Relaxed structures from a DFT study of Pt on Si's site next to interstitial Na in Si (Fd-3m)

They can include metastable forms and reference structures, such as a clean host or a free molecule. Learned potentials proposed many of the starting structures, and made any amorphous part.

A periodic cell (NaPtSi215, charge +1), relaxed in HSE06:
217
Lattice="16.3327 0 0 0 0 16.3327 0 -16.3327 0" pbc="T T T"
Si 0.677 -15.662 0.679
Si 6.124 -15.655 0.674
Si 11.57 -15.651 0.68
Si 3.399 -12.93 0.681
Si 8.849 -12.93 0.68
Si 14.291 -12.929 0.68
Si 0.678 -10.196 0.68
Si 6.125 -10.205 0.686
Si 11.571 -10.209 0.68
Si 3.399 -7.482 0.682
Si 8.85 -7.484 0.685
Si 14.293 -7.482 0.68
Si 0.675 -4.763 0.68
Si 6.122 -4.764 0.68
Si 11.576 -4.763 0.68
Si 3.399 -2.045 0.678
Si 8.849 -2.044 0.675
Si 14.292 -2.044 0.68
Si 4.766 -14.283 2.023
Si 10.21 -14.29 2.04
Si 15.651 -14.294 2.036
Si 2.038 -11.561 2.035
Si 7.488 -11.57 2.036
Si 12.931 -11.568 2.041
Si 4.76 -8.843 2.042
Si 10.214 -8.845 2.04
Si 15.653 -8.837 2.047
Si 2.036 -6.121 2.041
Si 7.483 -6.123 2.043
Si 12.946 -6.12 2.047
Si 4.76 -3.403 2.039
Si 10.205 -3.403 2.042
Si 15.65 -3.403 2.043
Si 2.039 -0.686 2.041
Si 7.49 -0.68 2.033
Si 12.929 -0.682 2.037
Si 8.849 -15.654 3.398
Si 14.288 -15.652 3.397
Si 3.394 -15.622 3.37
Si 0.674 -12.92 3.389
Si 6.128 -12.933 3.39
Si 11.571 -12.93 3.4
Si 3.405 -10.209 3.4
Si 8.853 -10.215 3.391
Si 14.29 -10.202 3.4
Si 0.685 -7.48 3.413
Si 6.121 -7.483 3.403
Si 11.58 -7.483 3.394
Si 3.394 -4.758 3.4
Si 8.831 -4.759 3.41
Si 14.313 -4.764 3.424
Si 0.673 -2.045 3.403
Si 6.119 -2.031 3.39
Si 11.571 -2.044 3.4
Si 2.036 -14.274 4.746
Si 4.764 -11.579 4.75
Si 7.478 -8.867 4.743
Si 10.222 -6.115 4.746
Si 4.779 -0.617 4.711
Si 7.496 -14.282 4.754
Si 12.927 -14.293 4.76
Si 10.215 -11.565 4.761
Si 15.646 -11.569 4.756
Si 2.034 -8.859 4.763
Si 12.938 -8.837 4.764
Si 4.738 -6.132 4.76
Si 15.69 -6.117 4.803
Si 2.037 -3.4 4.767
Si 7.46 -3.385 4.773
Si 12.935 -3.401 4.763
Si 10.208 -0.683 4.758
Si 15.648 -0.677 4.76
Si 3.343 -1.902 6.029
Si 11.571 -15.659 6.121
Si 0.653 -15.609 6.102
Si 6.13 -15.629 6.115
Si 3.4 -12.928 6.115
Si 8.86 -12.932 6.119
Si 14.279 -12.921 6.118
Si 0.676 -10.218 6.123
Si 6.137 -10.239 6.11
Si 11.578 -10.205 6.121
Si 3.42 -7.522 6.134
Si 8.894 -7.537 6.067
Si 14.303 -7.482 6.132
Si 11.575 -4.763 6.124
Si 6.044 -4.735 6.117
Si 8.842 -2.038 6.125
Si 14.298 -2.045 6.123
Si 0.751 -4.766 6.2
Si 7.533 -6.199 7.401
Si 4.766 -14.276 7.479
Si 10.219 -14.29 7.481
Si 15.633 -14.273 7.481
Si 2.034 -11.581 7.482
Si 7.498 -11.581 7.483
Si 12.925 -11.569 7.484
Si 4.767 -8.905 7.474
Si 10.223 -8.858 7.493
Si 15.639 -8.872 7.483
Si 12.937 -6.121 7.487
Si 10.214 -3.396 7.479
Si 15.664 -3.397 7.491
Si 4.559 -3.201 7.479
Si 12.934 -0.684 7.482
Si 2.013 -0.607 7.466
Si 7.501 -0.648 7.472
Si 2.084 -6.219 7.569
Si 3.396 -15.62 8.842
Si 8.857 -15.638 8.848
Si 14.277 -15.637 8.839
Si 0.669 -12.929 8.846
Si 6.132 -12.93 8.846
Si 11.571 -12.93 8.846
Si 8.861 -10.226 8.844
Si 6.132 -7.58 8.843
Si 11.577 -7.483 8.846
Na 6.069 -4.767 8.846
Si 8.873 -4.764 8.846
Si 14.302 -4.763 8.846
Si 0.656 -1.972 8.818
Si 11.576 -2.044 8.846
Si 3.398 -10.238 8.851
Si 14.281 -10.218 8.853
Si 0.667 -7.544 8.874
Pt 3.387 -4.766 8.864
Si 6.121 -1.955 8.852
Si 2.073 -3.291 10.118
Si 2.033 -14.278 10.211
Si 7.498 -14.28 10.21
Si 12.923 -14.288 10.209
Si 4.767 -11.583 10.214
Si 10.221 -11.572 10.212
Si 15.634 -11.585 10.212
Si 2.016 -8.917 10.226
Si 7.508 -8.885 10.222
Si 12.935 -8.842 10.21
Si 4.577 -6.343 10.218
Si 10.214 -6.131 10.214
Si 15.666 -6.127 10.2
Si 12.937 -3.405 10.206
Si 10.222 -0.67 10.2
Si 4.764 -0.622 10.22
Si 15.633 -0.648 10.211
Si 7.531 -3.331 10.291
Si 0.752 -4.758 11.489
Si 11.577 -15.654 11.572
Si 0.675 -15.64 11.57
Si 6.136 -15.621 11.582
Si 3.4 -12.931 11.577
Si 8.86 -12.929 11.574
Si 14.279 -12.937 11.575
Si 0.654 -10.248 11.589
Si 6.131 -10.233 11.579
Si 11.572 -10.201 11.571
Si 8.844 -7.49 11.568
Si 14.3 -7.481 11.569
Si 6.048 -4.795 11.577
Si 11.576 -4.764 11.569
Si 3.417 -2.004 11.56
Si 8.893 -1.991 11.624
Si 14.301 -2.044 11.561
Si 3.347 -7.629 11.668
Si 4.764 -14.281 12.943
Si 10.215 -14.295 12.932
Si 15.645 -14.289 12.937
Si 2.037 -11.585 12.946
Si 7.497 -11.58 12.94
Si 12.928 -11.566 12.933
Si 10.209 -8.844 12.935
Si 15.649 -8.849 12.932
Si 2.04 -6.126 12.922
Si 7.463 -6.144 12.921
Si 12.936 -6.125 12.929
Si 4.738 -3.396 12.929
Si 10.221 -3.413 12.946
Si 15.691 -3.408 12.889
Si 2.032 -0.666 12.931
Si 7.478 -0.661 12.949
Si 12.937 -0.689 12.929
Si 4.781 -8.914 12.985
Si 14.29 -15.657 14.292
Si 3.404 -15.649 14.294
Si 8.853 -15.645 14.301
Si 0.674 -12.938 14.304
Si 6.128 -12.928 14.303
Si 11.571 -12.93 14.292
Si 3.394 -10.24 14.325
Si 8.85 -10.207 14.295
Si 14.289 -10.206 14.295
Si 0.675 -7.48 14.287
Si 6.12 -7.498 14.304
Si 11.572 -7.483 14.293
Si 3.394 -4.768 14.292
Si 8.832 -4.769 14.284
Si 14.313 -4.762 14.268
Si 0.685 -2.046 14.28
Si 6.119 -2.045 14.288
Si 11.579 -2.044 14.298
Si 15.651 -6.123 15.649
Si 7.482 -3.404 15.649
Si 12.945 -3.406 15.645
Si 4.76 -0.684 15.65
Si 15.652 -0.689 15.646
Si 2.038 -14.297 15.658
Si 7.488 -14.291 15.657
Si 12.931 -14.291 15.652
Si 4.766 -11.579 15.672
Si 10.21 -11.57 15.653
Si 15.651 -11.564 15.657
Si 2.04 -8.84 15.65
Si 7.491 -8.848 15.661
Si 12.93 -8.845 15.656
Si 4.761 -6.125 15.653
Si 10.206 -6.125 15.651
Si 2.037 -3.405 15.651
Si 10.213 -0.682 15.653

A periodic cell (NaPtSi215, charge -1), relaxed in HSE06:
217
Lattice="16.3327 0 0 0 0 16.3327 0 -16.3327 0" pbc="T T T"
Si 11.551 -15.728 0.639
Si 6.088 -4.674 0.636
Si 6.142 -15.728 0.722
Si 0.68 -15.64 0.681
Si 8.847 -12.972 0.681
Si 3.409 -12.933 0.687
Si 14.284 -12.933 0.674
Si 0.68 -10.21 0.681
Si 6.135 -10.214 0.681
Si 11.558 -10.214 0.68
Si 3.403 -7.483 0.676
Si 8.847 -7.47 0.681
Si 14.291 -7.483 0.685
Si 0.68 -4.769 0.681
Si 11.605 -4.674 0.725
Na 8.847 -4.614 0.681
Si 3.388 -2.034 0.679
Pt 8.847 -1.95 0.681
Si 14.305 -2.034 0.682
Si 10.191 -14.371 2.025
Si 4.773 -14.311 2.031
Si 15.657 -14.275 2.042
Si 2.045 -11.568 2.039
Si 7.492 -11.59 2.035
Si 12.914 -11.586 2.04
Si 4.76 -8.854 2.033
Si 15.645 -8.856 2.041
Si 10.206 -8.838 2.04
Si 2.034 -6.136 2.043
Si 12.934 -6.109 2.041
Si 15.658 -3.403 2.042
Si 2.036 -0.671 2.043
Si 12.953 -0.666 2.048
Si 7.416 -6.118 2.112
Si 4.733 -3.388 2.063
Si 10.298 -3.117 2.132
Si 7.417 -0.835 2.11
Si 8.805 -15.728 3.385
Si 3.397 -15.646 3.407
Si 14.306 -15.638 3.401
Si 11.545 -12.972 3.379
Si 0.681 -12.918 3.403
Si 6.129 -12.949 3.399
Si 3.406 -10.213 3.402
Si 8.846 -10.214 3.392
Si 14.276 -10.216 3.398
Si 0.677 -7.5 3.403
Si 6.088 -7.508 3.439
Si 11.565 -7.468 3.399
Si 3.384 -4.768 3.404
Si 14.306 -4.766 3.411
Si 8.891 -4.674 3.439
Si 0.681 -2.039 3.404
Si 6.034 -2.04 3.493
Si 11.7 -1.994 3.534
Si 10.206 -11.586 4.748
Si 2.038 -14.283 4.762
Si 7.496 -14.311 4.754
Si 12.927 -14.292 4.761
Si 4.771 -11.578 4.756
Si 15.646 -11.564 4.762
Si 2.043 -8.853 4.763
Si 7.494 -8.854 4.767
Si 12.922 -8.843 4.756
Si 4.747 -6.116 4.781
Si 10.207 -6.109 4.768
Si 15.658 -6.134 4.765
Si 2.034 -3.402 4.77
Si 7.464 -3.388 4.794
Si 12.998 -3.417 4.832
Si 4.706 -0.669 4.822
Si 10.214 -0.666 4.787
Si 15.657 -0.676 4.766
Si 0.682 -15.646 6.125
Si 6.12 -15.646 6.13
Si 11.567 -15.638 6.14
Si 3.404 -12.927 6.123
Si 8.84 -12.933 6.118
Si 14.287 -12.928 6.121
Si 0.679 -10.209 6.125
Si 6.125 -10.213 6.122
Si 11.564 -10.215 6.11
Si 3.396 -7.491 6.132
Si 8.851 -7.483 6.125
Si 14.288 -7.49 6.122
Si 0.678 -4.767 6.127
Si 6.123 -4.768 6.143
Si 11.577 -4.766 6.14
Si 8.848 -2.034 6.139
Si 3.37 -2.043 6.158
Si 14.328 -2.035 6.162
Si 4.765 -14.283 7.489
Si 10.208 -14.275 7.491
Si 15.649 -14.288 7.483
Si 2.041 -11.57 7.486
Si 7.488 -11.568 7.482
Si 12.928 -11.564 7.48
Si 4.764 -8.853 7.484
Si 10.207 -8.856 7.479
Si 15.651 -8.847 7.485
Si 2.039 -6.126 7.488
Si 7.484 -6.136 7.493
Si 12.932 -6.134 7.492
Si 4.757 -3.402 7.494
Si 10.208 -3.403 7.492
Si 15.668 -3.405 7.502
Si 2.027 -0.675 7.5
Si 7.485 -0.671 7.492
Si 12.932 -0.676 7.491
Si 3.402 -15.646 8.846
Si 8.847 -15.64 8.847
Si 14.291 -15.646 8.848
Si 0.68 -12.931 8.847
Si 6.124 -12.918 8.846
Si 11.569 -12.918 8.848
Si 3.402 -10.209 8.849
Si 8.847 -10.21 8.847
Si 14.291 -10.209 8.845
Si 0.68 -7.486 8.847
Si 11.569 -7.5 8.843
Si 3.4 -4.767 8.849
Si 8.847 -4.769 8.847
Si 14.293 -4.767 8.845
Si 0.68 -2.039 8.847
Si 6.123 -2.039 8.847
Si 11.57 -2.039 8.848
Si 6.124 -7.5 8.851
Si 2.045 -14.288 10.211
Si 7.486 -14.275 10.203
Si 12.928 -14.283 10.205
Si 4.765 -11.564 10.214
Si 10.205 -11.568 10.212
Si 15.652 -11.57 10.208
Si 7.487 -8.856 10.215
Si 12.929 -8.853 10.21
Si 2.042 -8.847 10.209
Si 4.762 -6.134 10.202
Si 10.209 -6.136 10.201
Si 15.654 -6.126 10.206
Si 2.025 -3.404 10.192
Si 7.485 -3.403 10.202
Si 12.936 -3.402 10.2
Si 4.761 -0.676 10.203
Si 10.209 -0.671 10.202
Si 15.667 -0.675 10.193
Si 3.366 -2.035 11.532
Si 14.324 -2.043 11.536
Si 0.679 -15.646 11.569
Si 6.126 -15.638 11.554
Si 11.573 -15.646 11.564
Si 3.407 -12.928 11.573
Si 8.853 -12.933 11.576
Si 14.289 -12.927 11.571
Si 0.682 -10.209 11.569
Si 6.13 -10.215 11.584
Si 11.568 -10.213 11.572
Si 3.406 -7.49 11.572
Si 8.842 -7.483 11.569
Si 14.298 -7.491 11.562
Si 0.682 -4.767 11.567
Si 6.117 -4.766 11.555
Si 11.57 -4.768 11.551
Si 8.845 -2.034 11.555
Si 4.767 -14.292 12.933
Si 10.197 -14.311 12.94
Si 15.655 -14.283 12.932
Si 2.047 -11.564 12.932
Si 7.487 -11.586 12.946
Si 12.922 -11.578 12.938
Si 10.199 -8.854 12.927
Si 15.65 -8.853 12.931
Si 4.772 -8.843 12.938
Si 2.036 -6.134 12.929
Si 7.487 -6.109 12.926
Si 12.947 -6.116 12.913
Si 4.696 -3.417 12.863
Si 10.229 -3.388 12.9
Si 15.66 -3.402 12.924
Si 2.037 -0.676 12.928
Si 7.48 -0.666 12.907
Si 12.988 -0.669 12.872
Si 5.993 -1.994 14.16
Si 11.66 -2.04 14.2
Si 8.888 -15.728 14.309
Si 3.388 -15.638 14.293
Si 14.296 -15.646 14.287
Si 6.149 -12.972 14.315
Si 0.679 -12.918 14.291
Si 11.565 -12.949 14.295
Si 3.418 -10.215 14.296
Si 8.847 -10.214 14.302
Si 14.288 -10.213 14.292
Si 0.684 -7.5 14.291
Si 6.128 -7.468 14.295
Si 11.605 -7.508 14.255
Si 3.388 -4.766 14.283
Si 14.309 -4.768 14.29
Si 8.802 -4.674 14.255
Si 0.68 -2.039 14.29
Si 10.278 -6.118 15.582
Si 12.96 -3.388 15.631
Si 7.396 -3.117 15.562
Si 10.276 -0.836 15.584
Si 4.741 -0.666 15.646
Si 7.503 -14.37 15.669
Si 2.036 -14.275 15.652
Si 12.92 -14.311 15.663
Si 4.78 -11.586 15.654
Si 10.201 -11.59 15.659
Si 15.648 -11.568 15.655
Si 2.048 -8.856 15.653
Si 12.933 -8.854 15.661
Si 7.487 -8.838 15.654
Si 4.76 -6.109 15.654
Si 15.659 -6.136 15.651
Si 2.036 -3.403 15.652
Si 15.658 -0.671 15.651

A periodic cell (NaPtSi215, charge +2, net moment 1 μB), relaxed in HSE06:
217
Lattice="16.3327 0 0 0 0 16.3327 0 -16.3327 0" pbc="T T T"
Si 0.675 -15.651 0.675
Si 11.569 -15.65 0.68
Si 6.124 -15.647 0.678
Si 3.397 -12.93 0.68
Si 8.848 -12.93 0.68
Si 14.289 -12.93 0.68
Si 0.675 -10.21 0.686
Si 6.124 -10.213 0.683
Si 11.569 -10.21 0.681
Si 3.398 -7.489 0.683
Si 8.851 -7.488 0.683
Si 14.287 -7.488 0.685
Si 0.671 -4.764 0.68
Si 6.125 -4.764 0.68
Si 11.572 -4.764 0.68
Si 3.398 -2.038 0.678
Si 8.851 -2.04 0.677
Si 14.287 -2.039 0.676
Si 4.765 -14.279 2.029
Si 10.209 -14.29 2.04
Si 15.65 -14.289 2.039
Si 2.037 -11.565 2.046
Si 7.487 -11.573 2.038
Si 12.93 -11.569 2.042
Si 4.76 -8.851 2.038
Si 10.212 -8.848 2.042
Si 15.649 -8.847 2.045
Si 2.034 -6.125 2.034
Si 7.487 -6.125 2.037
Si 12.935 -6.124 2.043
Si 4.762 -3.399 2.032
Si 10.21 -3.399 2.039
Si 15.642 -3.401 2.033
Si 2.037 -0.675 2.033
Si 7.491 -0.674 2.031
Si 12.928 -0.678 2.039
Si 3.391 -15.625 3.375
Si 8.847 -15.649 3.399
Si 14.287 -15.648 3.398
Si 0.675 -12.925 3.401
Si 6.124 -12.927 3.398
Si 11.569 -12.929 3.401
Si 3.405 -10.201 3.409
Si 8.851 -10.218 3.392
Si 14.289 -10.206 3.404
Si 0.68 -7.481 3.403
Si 6.127 -7.492 3.388
Si 11.579 -7.487 3.397
Si 3.394 -4.758 3.383
Si 8.845 -4.765 3.396
Si 14.294 -4.757 3.405
Si 0.661 -2.03 3.381
Si 6.122 -2.032 3.384
Si 11.568 -2.039 3.4
Si 7.477 -8.867 4.743
Si 4.751 -6.13 4.732
Si 10.224 -6.116 4.746
Si 2.024 -3.394 4.725
Si 7.488 -3.38 4.747
Si 4.78 -0.628 4.711
Si 2.037 -14.282 4.758
Si 7.491 -14.281 4.757
Si 12.928 -14.288 4.761
Si 4.76 -11.572 4.76
Si 10.212 -11.568 4.762
Si 15.649 -11.566 4.763
Si 2.029 -8.84 4.771
Si 12.934 -8.845 4.766
Si 15.656 -6.127 4.766
Si 12.929 -3.4 4.76
Si 10.209 -0.676 4.759
Si 15.646 -0.676 4.759
Si 3.333 -1.932 6.015
Si 0.661 -15.631 6.113
Si 6.122 -15.633 6.115
Si 11.568 -15.65 6.122
Si 3.398 -12.928 6.121
Si 8.851 -12.927 6.123
Si 14.287 -12.926 6.122
Si 0.68 -10.208 6.129
Si 6.127 -10.222 6.118
Si 11.579 -10.214 6.123
Si 3.427 -7.478 6.132
Si 8.902 -7.547 6.063
Si 14.295 -7.481 6.13
Si 6.105 -4.765 6.071
Si 11.575 -4.763 6.122
Si 0.686 -4.732 6.125
Si 8.848 -2.038 6.121
Si 14.285 -2.035 6.118
Si 7.554 -6.206 7.405
Si 4.616 -3.285 7.369
Si 4.762 -14.282 7.482
Si 10.21 -14.289 7.482
Si 15.642 -14.283 7.484
Si 2.034 -11.576 7.485
Si 7.487 -11.573 7.486
Si 12.935 -11.568 7.486
Si 4.751 -8.878 7.481
Si 10.224 -8.865 7.494
Si 15.656 -8.844 7.483
Si 2.028 -6.124 7.486
Si 12.93 -6.124 7.486
Si 10.22 -3.393 7.476
Si 15.638 -3.4 7.482
Si 7.488 -0.664 7.463
Si 12.929 -0.677 7.483
Si 2.024 -0.642 7.477
Si 14.294 -15.655 8.84
Si 3.394 -15.633 8.841
Si 8.845 -15.646 8.848
Si 0.671 -12.93 8.847
Si 6.125 -12.93 8.847
Si 11.572 -12.93 8.847
Si 8.845 -10.214 8.846
Si 6.105 -7.539 8.845
Si 11.575 -7.489 8.847
Pt 3.391 -4.764 8.847
Na 6.102 -4.764 8.847
Si 8.889 -4.764 8.847
Si 14.287 -4.764 8.847
Si 0.686 -2.042 8.815
Si 6.105 -1.988 8.848
Si 11.575 -2.039 8.846
Si 3.395 -10.227 8.852
Si 14.294 -10.205 8.853
Si 0.686 -7.485 8.878
Si 2.034 -14.284 10.208
Si 7.487 -14.287 10.208
Si 12.935 -14.293 10.207
Si 4.762 -11.579 10.212
Si 10.21 -11.572 10.211
Si 15.642 -11.577 10.209
Si 2.024 -8.885 10.217
Si 7.488 -8.864 10.23
Si 12.929 -8.85 10.211
Si 10.22 -6.134 10.217
Si 15.638 -6.128 10.211
Si 2.028 -3.403 10.206
Si 12.93 -3.403 10.207
Si 10.224 -0.663 10.199
Si 15.656 -0.683 10.21
Si 4.751 -0.649 10.213
Si 4.617 -6.243 10.326
Si 7.554 -3.322 10.289
Si 0.68 -15.653 11.564
Si 6.127 -15.638 11.575
Si 11.579 -15.646 11.57
Si 3.398 -12.932 11.572
Si 8.851 -12.933 11.571
Si 14.287 -12.935 11.571
Si 0.661 -10.229 11.58
Si 6.123 -10.227 11.578
Si 11.568 -10.211 11.571
Si 8.848 -7.489 11.572
Si 14.285 -7.492 11.575
Si 0.687 -4.795 11.568
Si 6.106 -4.762 11.622
Si 11.575 -4.764 11.572
Si 3.427 -2.049 11.561
Si 8.903 -1.98 11.63
Si 14.295 -2.047 11.564
Si 3.333 -7.596 11.679
Si 4.76 -14.288 12.934
Si 10.212 -14.292 12.931
Si 15.649 -14.295 12.93
Si 2.037 -11.578 12.936
Si 7.491 -11.579 12.937
Si 12.928 -11.572 12.932
Si 10.209 -8.852 12.935
Si 15.646 -8.852 12.935
Si 7.488 -6.147 12.947
Si 12.929 -6.128 12.933
Si 10.224 -3.411 12.948
Si 15.656 -3.4 12.927
Si 2.029 -0.688 12.923
Si 12.934 -0.683 12.927
Si 4.78 -8.9 12.983
Si 2.024 -6.134 12.968
Si 4.751 -3.398 12.961
Si 7.477 -0.66 12.95
Si 3.405 -15.659 14.284
Si 14.289 -15.654 14.289
Si 8.851 -15.642 14.301
Si 0.675 -12.936 14.292
Si 6.124 -12.933 14.296
Si 11.569 -12.931 14.293
Si 3.391 -10.236 14.319
Si 8.847 -10.211 14.294
Si 14.287 -10.212 14.295
Si 0.661 -7.497 14.312
Si 6.123 -7.496 14.31
Si 11.568 -7.488 14.294
Si 3.395 -4.769 14.31
Si 8.845 -4.763 14.297
Si 14.294 -4.77 14.288
Si 0.68 -2.047 14.291
Si 6.127 -2.035 14.305
Si 11.579 -2.04 14.297
Si 2.037 -14.296 15.648
Si 15.649 -0.68 15.648
Si 7.487 -14.287 15.656
Si 12.93 -14.291 15.652
Si 4.765 -11.581 15.664
Si 10.209 -11.571 15.654
Si 15.65 -11.571 15.654
Si 2.037 -8.853 15.661
Si 7.491 -8.854 15.662
Si 12.928 -8.849 15.655
Si 4.762 -6.129 15.662
Si 10.21 -6.128 15.655
Si 15.642 -6.126 15.66
Si 2.034 -3.402 15.659
Si 7.487 -3.403 15.656
Si 12.935 -3.403 15.65
Si 4.76 -0.677 15.655
Si 10.212 -0.68 15.651

A periodic cell (NaPtSi215, charge +1), relaxed in HSE06:
217
Lattice="16.3327 0 0 0 0 16.3327 0 -16.3327 0" pbc="T T T"
Si 6.202 -15.722 0.684
Si 11.491 -15.722 0.676
Si 0.681 -15.645 0.68
Si 3.425 -12.95 0.681
Si 14.269 -12.95 0.679
Si 8.847 -12.939 0.68
Si 0.681 -10.213 0.68
Si 6.125 -10.213 0.68
Si 11.569 -10.213 0.68
Si 3.41 -7.469 0.675
Si 8.847 -7.51 0.68
Si 14.284 -7.469 0.685
Si 0.681 -4.76 0.68
Si 6.117 -4.683 0.65
Na 8.847 -4.706 0.681
Si 11.577 -4.683 0.711
Si 3.401 -2.031 0.675
Pt 8.85 -2.024 0.681
Si 14.293 -2.031 0.685
Si 4.804 -14.328 2.035
Si 10.201 -14.303 2.045
Si 15.65 -14.288 2.04
Si 2.048 -11.583 2.037
Si 7.488 -11.575 2.038
Si 12.93 -11.573 2.042
Si 4.747 -8.859 2.031
Si 10.214 -8.852 2.048
Si 15.651 -8.843 2.041
Si 2.044 -6.12 2.04
Si 4.762 -3.375 2.049
Si 15.654 -3.398 2.041
Si 2.042 -0.674 2.038
Si 12.924 -0.676 2.043
Si 7.402 -6.169 2.114
Si 12.921 -6.099 2.059
Si 7.571 -0.717 2.143
Si 10.218 -3.206 2.253
Si 3.413 -15.655 3.397
Si 14.289 -15.644 3.398
Si 0.681 -12.93 3.399
Si 6.133 -12.94 3.399
Si 11.57 -12.937 3.398
Si 3.395 -10.217 3.4
Si 8.847 -10.214 3.4
Si 14.294 -10.209 3.4
Si 0.686 -7.487 3.4
Si 11.568 -7.481 3.406
Si 3.405 -4.758 3.399
Si 14.304 -4.757 3.414
Si 6.134 -2.056 3.439
Si 0.683 -2.036 3.399
Si 8.875 -15.634 3.465
Si 6.069 -7.531 3.453
Si 8.843 -4.765 3.493
Si 11.668 -1.983 3.544
Si 2.047 -14.289 4.755
Si 7.484 -14.274 4.791
Si 12.933 -14.286 4.766
Si 4.764 -11.575 4.754
Si 10.211 -11.572 4.759
Si 15.656 -11.567 4.762
Si 2.041 -8.851 4.762
Si 7.494 -8.86 4.774
Si 12.935 -8.846 4.761
Si 4.744 -6.115 4.783
Si 10.223 -6.142 4.799
Si 15.661 -6.128 4.765
Si 2.043 -3.398 4.76
Si 7.474 -3.403 4.822
Si 12.985 -3.418 4.83
Si 4.763 -0.671 4.776
Si 10.227 -0.652 4.835
Si 15.652 -0.677 4.757
Si 0.681 -15.648 6.113
Si 6.124 -15.645 6.136
Si 3.401 -12.927 6.119
Si 8.854 -12.917 6.137
Si 14.296 -12.926 6.124
Si 0.681 -10.208 6.125
Si 6.121 -10.215 6.122
Si 11.572 -10.209 6.118
Si 3.392 -7.49 6.131
Si 8.845 -7.497 6.141
Si 14.296 -7.487 6.123
Si 0.687 -4.762 6.122
Si 11.579 -4.768 6.149
Si 3.4 -2.042 6.126
Si 11.59 -15.624 6.166
Si 6.111 -4.774 6.156
Si 8.852 -2.035 6.156
Si 14.325 -2.031 6.156
Si 4.756 -14.283 7.486
Si 10.212 -14.271 7.502
Si 15.658 -14.288 7.482
Si 2.042 -11.569 7.485
Si 7.485 -11.561 7.487
Si 12.934 -11.565 7.483
Si 4.762 -8.852 7.482
Si 10.212 -8.858 7.487
Si 15.654 -8.847 7.486
Si 2.036 -6.126 7.486
Si 7.484 -6.136 7.497
Si 12.94 -6.134 7.496
Si 4.75 -3.401 7.496
Si 10.214 -3.404 7.5
Si 15.672 -3.404 7.495
Si 2.035 -0.676 7.479
Si 7.483 -0.671 7.498
Si 12.947 -0.674 7.502
Si 3.39 -15.644 8.837
Si 8.847 -15.639 8.846
Si 0.681 -12.928 8.847
Si 6.118 -12.917 8.839
Si 3.401 -10.208 8.846
Si 8.847 -10.208 8.847
Si 14.293 -10.208 8.847
Si 0.681 -7.487 8.847
Si 6.12 -7.497 8.848
Si 11.574 -7.498 8.845
Si 3.391 -4.765 8.849
Si 8.847 -4.769 8.847
Si 14.303 -4.765 8.844
Si 0.681 -2.036 8.847
Si 6.116 -2.037 8.845
Si 11.578 -2.037 8.848
Si 14.304 -15.644 8.855
Si 11.576 -12.917 8.854
Si 2.036 -14.288 10.211
Si 7.482 -14.271 10.19
Si 12.938 -14.283 10.207
Si 4.76 -11.565 10.21
Si 10.209 -11.561 10.206
Si 15.652 -11.569 10.208
Si 7.482 -8.857 10.206
Si 12.933 -8.852 10.212
Si 2.041 -8.847 10.207
Si 4.754 -6.133 10.198
Si 10.21 -6.136 10.196
Si 15.658 -6.126 10.207
Si 2.023 -3.404 10.198
Si 7.48 -3.404 10.193
Si 12.944 -3.401 10.197
Si 4.747 -0.674 10.191
Si 10.212 -0.671 10.195
Si 15.659 -0.676 10.214
Si 6.104 -15.624 11.527
Si 6.115 -4.768 11.545
Si 11.583 -4.774 11.537
Si 3.37 -2.031 11.537
Si 8.842 -2.034 11.537
Si 0.68 -15.648 11.579
Si 11.57 -15.645 11.557
Si 3.398 -12.926 11.569
Si 8.84 -12.916 11.556
Si 14.293 -12.927 11.574
Si 0.68 -10.208 11.568
Si 6.122 -10.209 11.575
Si 11.573 -10.215 11.571
Si 3.398 -7.487 11.57
Si 8.849 -7.496 11.553
Si 14.302 -7.49 11.562
Si 0.675 -4.762 11.572
Si 14.294 -2.042 11.567
Si 4.761 -14.286 12.927
Si 10.211 -14.273 12.901
Si 15.647 -14.289 12.938
Si 2.038 -11.567 12.931
Si 7.483 -11.572 12.933
Si 12.93 -11.575 12.939
Si 10.2 -8.86 12.919
Si 15.653 -8.851 12.931
Si 4.759 -8.846 12.933
Si 2.033 -6.128 12.929
Si 7.472 -6.141 12.895
Si 12.95 -6.115 12.91
Si 4.71 -3.417 12.864
Si 10.22 -3.403 12.871
Si 15.651 -3.398 12.933
Si 2.042 -0.677 12.936
Si 7.467 -0.651 12.858
Si 12.931 -0.67 12.916
Si 6.027 -1.982 14.149
Si 8.819 -15.632 14.226
Si 11.625 -7.531 14.24
Si 8.852 -4.763 14.201
Si 14.281 -15.655 14.296
Si 3.405 -15.644 14.295
Si 0.681 -12.93 14.294
Si 6.124 -12.937 14.295
Si 11.561 -12.939 14.294
Si 3.4 -10.209 14.293
Si 8.847 -10.214 14.293
Si 14.299 -10.217 14.293
Si 0.675 -7.487 14.293
Si 6.126 -7.48 14.287
Si 3.39 -4.757 14.279
Si 14.289 -4.757 14.294
Si 11.56 -2.056 14.254
Si 0.678 -2.036 14.294
Si 7.477 -3.203 15.443
Si 10.122 -0.715 15.548
Si 7.493 -14.303 15.648
Si 7.48 -8.852 15.646
Si 10.292 -6.169 15.579
Si 4.773 -6.099 15.634
Si 12.932 -3.375 15.645
Si 4.769 -0.676 15.65
Si 2.044 -14.288 15.653
Si 12.89 -14.328 15.658
Si 4.764 -11.573 15.651
Si 10.206 -11.574 15.655
Si 15.646 -11.583 15.656
Si 12.947 -8.859 15.662
Si 2.043 -8.843 15.652
Si 15.65 -6.12 15.654
Si 2.04 -3.398 15.652
Si 15.652 -0.674 15.655
